Relaxed crystal structures

PuCuAl (Imma), relaxed in r2SCAN:
{"group": "Imma", "cell": {"a": 5.431, "b": 5.367, "c": 7.437}, "sites": [["Pu", "4e", 0, 0.25, 0.6194], ["Cu", "4c", 0.25, 0.25, 0.25], ["Al", "4a", 0, 0, 0]]}

PuCuAl (P-62m), relaxed in r2SCAN:
{"group": "P-62m", "cell": {"a": 6.88, "c": 4.189}, "sites": [["Pu", "3g", 0.5718, 0, 0.5], ["Al", "3f", 0.2317, 0, 0], ["Cu", "2c", "1/3", "2/3", 0], ["Cu", "1b", 0, 0, 0.5]]}

FeCuAl (P4/nmm), relaxed in r2SCAN:
{"group": "P4/nmm", "origin": 2, "cell": {"a": 2.967, "c": 8.397}, "sites": [["Fe", "2c", 0.25, 0.25, 0.0729], ["Cu", "2c", 0.25, 0.25, 0.4168], ["Al", "2c", 0.25, 0.25, 0.7525]]}

Cu2MnTe2 (F-43m), relaxed in r2SCAN:
{"group": "F-43m", "cell": {"a": 12.035}, "sites": [["Cu", "4a", 0, 0, 0], ["Cu", "4c", 0.25, 0.25, 0.25], ["Cu", "24f", 0.2484, 0, 0], ["Mn", "16e", 0.6259, 0.6259, 0.6259], ["Te", "16e", 0.3729, 0.3729, 0.3729], ["Te", "16e", 0.8711, 0.8711, 0.8711]]}
